Relaxed structures: PdAl4Si

One point defect at a time was put into PdAl4Si: Al vacancy; Si vacancy. The perfect cell has 48 atoms. Its lattice was held, and the atoms relaxed.

PdAl4Si (I41/amd), relaxed in PBEsol:
{"group": "I4_1/amd", "origin": 2, "cell": {"a": 5.942, "c": 11.768}, "sites": [["Al", "16f", 0.2401, 0, 0.5], ["Pd", "4b", 0, 0.25, 0.375], ["Si", "4a", 0, 0.25, 0.875]]}

A neutral Al vacancy in PdAl4Si (I41/amd), 48-atom cell, relaxed in r2SCAN:
47
Lattice="5.9488 -5.9488 0 5.9488 5.9488 0 0 5.9488 11.7788" pbc="T T T"
Si 0.026 0.02 0.021
Si 5.905 0.034 0.026
Al 4.379 -1.453 1.493
Al 7.49 -1.467 1.472
Al 1.767 1.487 1.472
Al 7.47 1.487 1.472
Al 10.354 1.487 1.472
Al 4.379 4.428 1.451
Al 7.49 4.442 1.473
Si 5.975 -2.995 2.924
Pd 8.931 0.011 2.946
Si 5.905 2.94 2.918
Pd 2.906 -0.091 3.01
Al 4.446 1.381 4.335
Al 4.477 -1.443 4.4
Al 7.443 -1.425 4.404
Al 1.491 1.401 4.404
Al 7.425 1.436 4.4
Al 10.419 1.426 4.423
Al 7.369 4.449 4.415
Al 4.468 4.526 4.405
Pd 5.961 -0.008 5.879
Si 2.99 2.971 5.868
Si 8.935 2.971 5.901
Pd 5.947 5.955 5.905
Al 4.53 1.486 7.326
Al 7.378 1.475 7.363
Al 1.442 4.462 7.362
Al 4.519 4.462 7.362
Al 7.374 4.462 7.362
Al 10.485 4.462 7.362
Al 4.53 7.437 7.397
Al 7.378 7.448 7.36
Pd 5.947 2.969 8.819
Si 8.935 5.952 8.823
Pd 5.961 8.931 8.845
Si 2.99 5.952 8.855
Al 4.47 1.549 10.301
Al 7.44 1.573 10.319
Al 1.494 4.399 10.32
Al 4.468 4.397 10.318
Al 10.426 4.418 10.324
Al 7.369 4.474 10.309
Al 7.425 7.487 10.323
Al 4.446 7.542 10.389
Pd 8.854 3.066 11.713
Pd 8.931 8.912 11.777

A neutral Al vacancy in PdAl4Si (I41/amd), 48-atom cell, relaxed in PBEsol:
47
Lattice="5.9417 -5.9417 0 5.9417 5.9417 0 0 5.9417 11.7681" pbc="T T T"
Si 0.036 0.028 0.03
Si 5.878 0.051 0.044
Pd 8.92 2.957 -0.001
Al 4.377 4.425 1.447
Al 4.377 -1.455 1.495
Al 7.472 -1.458 1.466
Al 1.801 1.485 1.471
Al 7.462 1.485 1.471
Al 10.35 1.485 1.471
Al 7.472 4.428 1.476
Si 5.978 -2.999 2.912
Pd 8.92 0.013 2.943
Si 5.878 2.92 2.898
Pd 2.904 -0.108 3.014
Al 4.438 1.372 4.328
Al 4.477 -1.462 4.402
Al 7.434 -1.429 4.397
Al 1.488 1.394 4.402
Al 7.415 1.439 4.398
Al 10.407 1.43 4.418
Al 7.352 4.426 4.411
Al 4.462 4.515 4.399
Pd 5.955 -0.011 5.872
Si 2.987 2.964 5.856
Si 8.923 2.963 5.9
Pd 5.937 5.945 5.898
Al 4.522 1.487 7.316
Al 7.372 1.471 7.359
Al 1.448 4.456 7.355
Al 4.504 4.456 7.355
Al 7.366 4.456 7.355
Al 10.47 4.456 7.355
Al 4.522 7.426 7.394
Al 7.372 7.442 7.351
Pd 5.937 2.967 8.812
Si 8.923 5.949 8.81
Pd 5.955 8.923 8.838
Si 2.987 5.949 8.854
Al 4.466 1.541 10.292
Al 7.43 1.577 10.308
Al 1.492 4.4 10.314
Al 4.462 4.397 10.311
Al 10.419 4.433 10.308
Al 7.352 4.487 10.299
Al 7.415 7.474 10.312
Al 4.438 7.541 10.382
Pd 8.846 3.079 11.696

A neutral Si vacancy in PdAl4Si (I41/amd), 48-atom cell, relaxed in r2SCAN:
{"group": "I-42m", "cell": {"a": 8.413, "c": 23.558}, "sites": [["Al", "16j", 0.0013, 0.2397, 0.9408], ["Al", "16j", 0.0038, 0.2451, 0.8131], ["Al", "16j", 0.0064, 0.2438, 0.3124], ["Al", "16j", 0.0086, 0.2582, 0.4375], ["Pd", "4c", 0, 0.5, 0], ["Pd", "4e", 0, 0, 0.2493], ["Pd", "8i", 0.2476, 0.2476, 0.8753], ["Si", "2b", 0, 0, 0.5], ["Si", "4d", 0, 0.5, 0.25], ["Si", "8i", 0.2475, 0.2475, 0.6243]]}

A neutral Si vacancy in PdAl4Si (I41/amd), 48-atom cell, relaxed in PBEsol:
{"group": "I-42m", "cell": {"a": 8.403, "c": 23.536}, "sites": [["Al", "16j", 0.0011, 0.2394, 0.9409], ["Al", "16j", 0.0034, 0.2454, 0.8132], ["Al", "16j", 0.0063, 0.2441, 0.3124], ["Al", "16j", 0.0082, 0.2579, 0.4375], ["Pd", "4c", 0, 0.5, 0], ["Pd", "4e", 0, 0, 0.2492], ["Pd", "8i", 0.2474, 0.2474, 0.8755], ["Si", "2b", 0, 0, 0.5], ["Si", "4d", 0, 0.5, 0.25], ["Si", "8i", 0.2475, 0.2475, 0.6243]]}
